Relaxed structures from a DFT study of a single Cu adatom at an A step (with a square microfacet), with Sb in every second site of its edge, of Cu(111)

They can include metastable forms and reference structures, such as a clean host or a free molecule. Learned potentials proposed many of the starting structures, and made any amorphous part.

A clean slab (Cu78Sb2), relaxed in r2SCAN+rVV10 with the first 40 atoms held:
80
Lattice="10.0709 0 0 0 10.3808 0 0 0 23.7" pbc="T T F"
Cu 0 1.221 2
Cu 2.518 1.221 2
Cu 5.035 1.221 2
Cu 7.553 1.221 2
Cu 1.259 9.465 2.432
Cu 3.777 9.465 2.432
Cu 6.294 9.465 2.432
Cu 8.812 9.465 2.432
Cu 0 7.328 2.864
Cu 2.518 7.328 2.864
Cu 5.035 7.328 2.864
Cu 7.553 7.328 2.864
Cu 1.259 5.19 3.295
Cu 3.777 5.19 3.295
Cu 6.294 5.19 3.295
Cu 8.812 5.19 3.295
Cu 0 3.053 3.727
Cu 2.518 3.053 3.727
Cu 5.035 3.053 3.727
Cu 7.553 3.053 3.727
Cu 1.259 0.916 4.159
Cu 3.777 0.916 4.159
Cu 6.294 0.916 4.159
Cu 8.812 0.916 4.159
Cu 0 9.16 4.591
Cu 2.518 9.16 4.591
Cu 5.035 9.16 4.591
Cu 7.553 9.16 4.591
Cu 1.259 7.022 5.022
Cu 3.777 7.022 5.022
Cu 6.294 7.022 5.022
Cu 8.812 7.022 5.022
Cu 0 4.885 5.454
Cu 2.518 4.885 5.454
Cu 5.035 4.885 5.454
Cu 7.553 4.885 5.454
Cu 1.259 2.748 5.886
Cu 3.777 2.748 5.886
Cu 6.294 2.748 5.886
Cu 8.812 2.748 5.886
Cu -0.001 0.604 6.315
Cu 2.519 0.604 6.315
Cu 5.035 0.604 6.315
Cu 7.554 0.604 6.315
Cu 1.259 8.845 6.747
Cu 6.294 8.845 6.747
Cu 3.777 8.864 6.758
Cu 8.812 8.864 6.758
Cu 2.519 6.705 7.162
Cu 5.034 6.705 7.162
Cu 7.554 6.705 7.162
Cu 10.07 6.705 7.162
Cu 1.259 4.559 7.591
Cu 3.777 4.566 7.589
Cu 6.294 4.559 7.591
Cu 8.812 4.566 7.589
Cu 2.528 2.405 8.025
Cu 5.025 2.405 8.025
Cu 7.563 2.405 8.025
Cu 10.061 2.405 8.025
Cu 1.259 0.253 8.486
Cu 6.294 0.253 8.486
Cu 3.777 0.266 8.551
Cu 8.812 0.266 8.551
Cu 0.003 8.518 8.885
Cu 2.515 8.518 8.885
Cu 5.038 8.518 8.885
Cu 7.551 8.518 8.885
Cu 1.259 6.399 9.293
Cu 3.777 6.413 9.297
Cu 6.294 6.399 9.293
Cu 8.812 6.413 9.297
Cu 2.522 4.31 9.727
Cu 5.032 4.31 9.727
Cu 7.557 4.31 9.727
Cu 10.067 4.31 9.727
Cu 1.259 2.174 10.12
Cu 6.294 2.174 10.12
Sb 3.777 2.084 10.547
Sb 8.812 2.084 10.547

A clean slab (Cu78Sb2), relaxed in PBEsol with the first 40 atoms held:
80
Lattice="10.08 0 0 0 10.3902 0 0 0 23.7213" pbc="T T F"
Cu 0 1.222 2.002
Cu 2.52 1.222 2.002
Cu 5.04 1.222 2.002
Cu 7.56 1.222 2.002
Cu 1.26 9.473 2.434
Cu 3.78 9.473 2.434
Cu 6.3 9.473 2.434
Cu 8.82 9.473 2.434
Cu 0 7.334 2.866
Cu 2.52 7.334 2.866
Cu 5.04 7.334 2.866
Cu 7.56 7.334 2.866
Cu 1.26 5.195 3.298
Cu 3.78 5.195 3.298
Cu 6.3 5.195 3.298
Cu 8.82 5.195 3.298
Cu 0 3.056 3.731
Cu 2.52 3.056 3.731
Cu 5.04 3.056 3.731
Cu 7.56 3.056 3.731
Cu 1.26 0.917 4.163
Cu 3.78 0.917 4.163
Cu 6.3 0.917 4.163
Cu 8.82 0.917 4.163
Cu 0 9.168 4.595
Cu 2.52 9.168 4.595
Cu 5.04 9.168 4.595
Cu 7.56 9.168 4.595
Cu 1.26 7.029 5.027
Cu 3.78 7.029 5.027
Cu 6.3 7.029 5.027
Cu 8.82 7.029 5.027
Cu 0 4.889 5.459
Cu 2.52 4.889 5.459
Cu 5.04 4.889 5.459
Cu 7.56 4.889 5.459
Cu 1.26 2.75 5.891
Cu 3.78 2.75 5.891
Cu 6.3 2.75 5.891
Cu 8.82 2.75 5.891
Cu 0 0.605 6.32
Cu 2.52 0.605 6.32
Cu 5.04 0.605 6.32
Cu 7.56 0.605 6.32
Cu 1.26 8.857 6.752
Cu 3.78 8.872 6.76
Cu 6.3 8.857 6.752
Cu 8.82 8.872 6.76
Cu 2.521 6.713 7.166
Cu 5.039 6.713 7.166
Cu 7.561 6.713 7.166
Cu 10.079 6.713 7.166
Cu 1.26 4.566 7.595
Cu 3.78 4.571 7.595
Cu 6.3 4.566 7.595
Cu 8.82 4.571 7.595
Cu 2.53 2.41 8.029
Cu 5.03 2.41 8.029
Cu 7.57 2.41 8.029
Cu 10.07 2.41 8.029
Cu 1.26 0.261 8.5
Cu 6.3 0.261 8.5
Cu 3.78 0.269 8.551
Cu 8.82 0.269 8.551
Cu 0.002 8.531 8.887
Cu 2.518 8.531 8.887
Cu 5.042 8.531 8.887
Cu 7.558 8.531 8.887
Cu 1.26 6.413 9.296
Cu 3.78 6.426 9.301
Cu 6.3 6.413 9.296
Cu 8.82 6.426 9.301
Cu 2.524 4.325 9.732
Cu 5.036 4.325 9.732
Cu 7.564 4.325 9.732
Cu 10.076 4.325 9.732
Cu 1.26 2.197 10.126
Cu 6.3 2.197 10.126
Sb 3.78 2.095 10.527
Sb 8.82 2.095 10.527

A clean slab (Cu78Sb2), relaxed in RPBE with the first 40 atoms held:
80
Lattice="10.3891 0 0 0 10.7089 0 0 0 24.4489" pbc="T T F"
Cu 0 1.26 2.063
Cu 2.597 1.26 2.063
Cu 5.194 1.26 2.063
Cu 7.792 1.26 2.063
Cu 1.299 9.764 2.509
Cu 3.896 9.764 2.509
Cu 6.493 9.764 2.509
Cu 9.091 9.764 2.509
Cu 0 7.559 2.954
Cu 2.597 7.559 2.954
Cu 5.194 7.559 2.954
Cu 7.792 7.559 2.954
Cu 1.299 5.354 3.4
Cu 3.896 5.354 3.4
Cu 6.493 5.354 3.4
Cu 9.091 5.354 3.4
Cu 0 3.15 3.845
Cu 2.597 3.15 3.845
Cu 5.194 3.15 3.845
Cu 7.792 3.15 3.845
Cu 1.299 0.945 4.29
Cu 3.896 0.945 4.29
Cu 6.493 0.945 4.29
Cu 9.091 0.945 4.29
Cu 0 9.449 4.736
Cu 2.597 9.449 4.736
Cu 5.194 9.449 4.736
Cu 7.792 9.449 4.736
Cu 1.299 7.244 5.181
Cu 3.896 7.244 5.181
Cu 6.493 7.244 5.181
Cu 9.091 7.244 5.181
Cu 0 5.04 5.627
Cu 2.597 5.04 5.627
Cu 5.194 5.04 5.627
Cu 7.792 5.04 5.627
Cu 1.299 2.835 6.072
Cu 3.896 2.835 6.072
Cu 6.493 2.835 6.072
Cu 9.091 2.835 6.072
Cu -0.001 0.624 6.509
Cu 2.598 0.624 6.509
Cu 5.194 0.624 6.509
Cu 7.793 0.624 6.509
Cu 1.299 9.125 6.955
Cu 3.896 9.147 6.967
Cu 6.493 9.125 6.955
Cu 9.091 9.147 6.967
Cu 2.598 6.916 7.381
Cu 5.193 6.916 7.381
Cu 7.793 6.916 7.381
Cu 10.388 6.916 7.381
Cu 1.299 4.7 7.828
Cu 3.896 4.707 7.824
Cu 6.493 4.7 7.828
Cu 9.091 4.707 7.824
Cu 2.607 2.476 8.277
Cu 5.184 2.476 8.277
Cu 7.802 2.476 8.277
Cu 10.379 2.476 8.277
Cu 1.299 0.262 8.747
Cu 6.493 0.262 8.747
Cu 3.896 0.278 8.822
Cu 9.091 0.278 8.822
Cu 0.003 8.787 9.154
Cu 2.594 8.787 9.154
Cu 5.197 8.787 9.154
Cu 7.789 8.787 9.154
Cu 1.299 6.6 9.578
Cu 3.896 6.617 9.582
Cu 6.493 6.6 9.578
Cu 9.091 6.617 9.582
Cu 2.603 4.451 10.032
Cu 5.189 4.451 10.032
Cu 7.798 4.451 10.032
Cu 10.383 4.451 10.032
Cu 1.299 2.262 10.438
Cu 6.493 2.262 10.438
Sb 3.896 2.175 10.846
Sb 9.091 2.175 10.846
